Relaxed structures from a DFT study of HI adsorbed on Al/Ni-terminated NiAl(110) precovered with 4.3 I per nm²

They can include metastable forms and reference structures, such as a clean host or a free molecule. Learned potentials proposed many of the starting structures, and made any amorphous part.

A slab (Al32HI5Ni32), relaxed in rev-vdW-DF2 with the first 32 atoms held:
70
Lattice="9.9787 0 0 -3.3262 9.408 0 0 0 25" pbc="T T F"
Ni 0 0 6
Al 2.495 0 6
Ni 4.989 0 6
Al 7.484 0 6
Al -0.832 2.352 6
Ni 1.663 2.352 6
Al 4.158 2.352 6
Ni 6.652 2.352 6
Ni -1.663 4.704 6
Al 0.832 4.704 6
Ni 3.326 4.704 6
Al 5.821 4.704 6
Al -2.495 7.056 6
Ni 0 7.056 6
Al 2.495 7.056 6
Ni 4.989 7.056 6
Al 0.832 1.176 8.037
Ni 3.326 1.176 8.037
Al 5.821 1.176 8.037
Ni 8.316 1.176 8.037
Ni 0 3.528 8.037
Al 2.495 3.528 8.037
Ni 4.989 3.528 8.037
Al 7.484 3.528 8.037
Al -0.832 5.88 8.037
Ni 1.663 5.88 8.037
Al 4.158 5.88 8.037
Ni 6.653 5.88 8.037
Ni -1.663 8.232 8.037
Al 0.832 8.232 8.037
Ni 3.326 8.232 8.037
Al 5.821 8.232 8.037
Al 2.491 0.002 10.043
Al 9.144 2.354 10.049
Al 0.838 4.709 10.046
Al 5.822 4.703 10.043
Al 4.155 9.401 10.046
Al 4.162 2.35 10.055
Ni 6.651 2.347 10.066
Ni 1.665 2.356 10.072
Ni -1.659 4.707 10.066
Ni 3.33 4.708 10.075
Al -2.491 7.053 10.055
Ni 0.003 7.061 10.066
Al 2.492 7.058 10.064
Ni 4.987 7.051 10.075
Ni 1.66 9.404 10.066
Ni 6.649 9.405 10.072
Ni 3.334 1.153 12.021
Ni 8.289 1.179 12.012
Ni 5.014 3.528 12.023
Ni -0.012 3.552 12.012
Ni 1.646 5.881 12.043
Ni 6.66 5.857 12.023
Ni -1.639 8.232 12.021
Ni 3.319 8.248 12.043
Al 0.768 1.221 12.059
Al 5.774 1.204 12.088
Al 2.558 3.487 12.069
Al 7.528 3.497 12.082
Al -0.873 5.915 12.088
Al 4.104 5.918 12.082
Al 0.877 8.2 12.098
Al 5.881 8.186 12.069
I 2.193 0.213 14.262
I 1.058 4.439 14.269
I 5.614 4.85 14.284
I 4.482 9.284 14.269
H 1.825 7.529 15.108
I 1.638 7.661 16.733

A slab (Al32HI5Ni32), relaxed in rev-vdW-DF2 with the first 32 atoms held:
70
Lattice="9.9787 0 0 -3.3262 9.408 0 0 0 25" pbc="T T F"
Ni 0 0 6
Al 2.495 0 6
Ni 4.989 0 6
Al 7.484 0 6
Al -0.832 2.352 6
Ni 1.663 2.352 6
Al 4.158 2.352 6
Ni 6.652 2.352 6
Ni -1.663 4.704 6
Al 0.832 4.704 6
Ni 3.326 4.704 6
Al 5.821 4.704 6
Al -2.495 7.056 6
Ni 0 7.056 6
Al 2.495 7.056 6
Ni 4.989 7.056 6
Al 0.832 1.176 8.037
Ni 3.326 1.176 8.037
Al 5.821 1.176 8.037
Ni 8.316 1.176 8.037
Ni 0 3.528 8.037
Al 2.495 3.528 8.037
Ni 4.989 3.528 8.037
Al 7.484 3.528 8.037
Al -0.832 5.88 8.037
Ni 1.663 5.88 8.037
Al 4.158 5.88 8.037
Ni 6.653 5.88 8.037
Ni -1.663 8.232 8.037
Al 0.832 8.232 8.037
Ni 3.326 8.232 8.037
Al 5.821 8.232 8.037
Al 2.491 0.002 10.043
Al 9.143 2.355 10.049
Al 0.837 4.709 10.046
Al 5.822 4.703 10.043
Al 4.155 9.401 10.046
Al 4.161 2.35 10.055
Ni 6.65 2.347 10.066
Ni 1.664 2.356 10.072
Ni -1.659 4.708 10.066
Ni 3.329 4.709 10.075
Al -2.492 7.054 10.055
Ni 0.003 7.061 10.066
Al 2.491 7.058 10.063
Ni 4.986 7.052 10.075
Ni 1.659 9.404 10.066
Ni 6.649 9.405 10.072
Ni 3.334 1.153 12.021
Ni 8.287 1.18 12.012
Ni 5.013 3.528 12.023
Ni -0.013 3.553 12.012
Ni 1.645 5.882 12.042
Ni 6.66 5.857 12.023
Ni -1.639 8.232 12.021
Ni 3.319 8.248 12.042
Al 0.768 1.221 12.059
Al 5.773 1.204 12.088
Al 2.558 3.487 12.069
Al 7.527 3.497 12.082
Al -0.874 5.916 12.088
Al 4.103 5.919 12.083
Al 0.877 8.2 12.099
Al 5.881 8.187 12.069
I 2.19 0.216 14.262
I 1.058 4.437 14.269
I 5.614 4.851 14.284
I 4.485 9.284 14.27
H 1.82 7.534 15.101
I 1.639 7.66 16.727

A slab (Al32HI5Ni32), relaxed in rev-vdW-DF2 with the first 32 atoms held:
70
Lattice="9.9787 0 0 -3.3262 9.408 0 0 0 25" pbc="T T F"
Ni 0 0 6
Al 2.495 0 6
Ni 4.989 0 6
Al 7.484 0 6
Al -0.832 2.352 6
Ni 1.663 2.352 6
Al 4.158 2.352 6
Ni 6.652 2.352 6
Ni -1.663 4.704 6
Al 0.832 4.704 6
Ni 3.326 4.704 6
Al 5.821 4.704 6
Al -2.495 7.056 6
Ni 0 7.056 6
Al 2.495 7.056 6
Ni 4.989 7.056 6
Al 0.832 1.176 8.037
Ni 3.326 1.176 8.037
Al 5.821 1.176 8.037
Ni 8.316 1.176 8.037
Ni 0 3.528 8.037
Al 2.495 3.528 8.037
Ni 4.989 3.528 8.037
Al 7.484 3.528 8.037
Al -0.832 5.88 8.037
Ni 1.663 5.88 8.037
Al 4.158 5.88 8.037
Ni 6.653 5.88 8.037
Ni -1.663 8.232 8.037
Al 0.832 8.232 8.037
Ni 3.326 8.232 8.037
Al 5.821 8.232 8.037
Al 7.481 0.002 10.044
Al 0.831 4.704 10.044
Al 5.824 4.706 10.043
Al -0.832 9.405 10.045
Ni 4.988 0.001 10.074
Al -0.828 2.349 10.055
Ni 1.663 2.35 10.067
Al 4.155 2.355 10.053
Ni 6.653 2.353 10.073
Ni -1.661 4.706 10.072
Ni 3.328 4.707 10.066
Ni -0.003 7.054 10.075
Al 2.496 7.055 10.056
Ni 4.989 7.059 10.065
Al 7.48 7.056 10.059
Ni 6.651 9.405 10.067
Ni 3.304 1.181 12.018
Ni 8.324 1.155 12.023
Ni 0.023 3.529 12.024
Ni 4.984 3.555 12.018
Ni 1.667 5.86 12.024
Ni 6.631 5.873 12.033
Ni -1.673 8.247 12.028
Ni 3.347 8.233 12.023
Al 0.786 1.205 12.089
Al 5.761 1.22 12.071
Al 2.54 3.498 12.085
Al 7.545 3.487 12.068
Al -0.888 5.919 12.078
Al 4.112 5.915 12.085
Al 0.888 8.191 12.072
Al 5.865 8.198 12.092
I 7.22 0.188 14.27
I 6.043 4.488 14.296
I 0.617 4.855 14.284
I -0.579 9.265 14.266
H 6.578 6.911 15.66
I 6.643 7.805 17.032
